Relaxed surfaces of S2AlGaSe (P-3m1)

Miller indices refer to the conventional cell with roughly a = 3.7 Å, c = 18.1 Å. A slab's termination, or an adsorbate's site, needn't be the most stable one. Unless it was free, the lattice is the bulk crystal's, which may come from another functional.

A (0001) slab (2 Al, 2 Ga, 4 S and 2 Se atoms), relaxed in r2SCAN+rVV10:
10
Lattice="3.6353 0 0 -1.8177 3.1483 0 0 0 29.0363" pbc="T T F"
Se 1.818 1.049 6.964
Ga 0 0 8.151
S 0 0 10.342
Al 0 2.099 11.826
S 1.818 1.049 12.9
S 0 2.099 16.137
Al 1.818 1.049 17.21
S 0 0 18.694
Ga 0 0 20.885
Se 0 2.099 22.072

A (0001) slab (2 Al, 2 Ga, 4 S and 2 Se atoms), relaxed in r2SCAN+rVV10:
10
Lattice="3.6353 0 0 -1.8177 3.1483 0 0 0 29.1369" pbc="T T F"
S 0 2.099 6.958
Al 1.818 1.049 8.032
S 0 0 9.518
Ga 0 0 11.709
Se 0 2.099 12.896
Se 1.818 1.049 16.241
Ga 0 0 17.428
S 0 0 19.619
Al 0 2.099 21.105
S 1.818 1.049 22.179

A (0001) slab (4 Al, 4 Ga, 8 S and 4 Se atoms), relaxed in r2SCAN+rVV10 with the first 10 atoms held:
20
Lattice="3.6353 0 0 -1.8177 3.1483 0 0 0 47.5559" pbc="T T F"
Se 1.818 1.049 16.23
Ga 0 0 17.42
S 0 0 19.613
Al 0 2.099 21.096
S 1.818 1.049 22.167
S 0 2.099 25.389
Al 1.818 1.049 26.46
S 0 0 27.943
Ga 0 0 30.135
Se 0 2.099 31.326
S 0 2.099 6.958
Al 1.818 1.049 8.032
S 0 0 9.518
Ga 0 0 11.709
Se 0 2.099 12.896
Se 1.818 1.049 34.66
Ga 0 0 35.847
S 0 0 38.038
Al 0 2.099 39.524
S 1.818 1.049 40.598

A (0001) slab (4 Al, 4 Ga, 8 S and 4 Se atoms), relaxed in r2SCAN+rVV10 with the first 10 atoms held:
20
Lattice="3.6353 0 0 -1.8177 3.1483 0 0 0 47.4553" pbc="T T F"
S 0 2.099 16.129
Al 1.818 1.049 17.2
S 0 0 18.683
Ga 0 0 20.876
Se 0 2.099 22.066
Se 1.818 1.049 25.389
Ga 0 0 26.58
S 0 0 28.772
Al 0 2.099 30.255
S 1.818 1.049 31.326
Se 1.818 1.049 6.964
Ga 0 0 8.151
S 0 0 10.342
Al 0 2.099 11.826
S 1.818 1.049 12.9
S 0 2.099 34.556
Al 1.818 1.049 35.629
S 0 0 37.113
Ga 0 0 39.304
Se 0 2.099 40.491
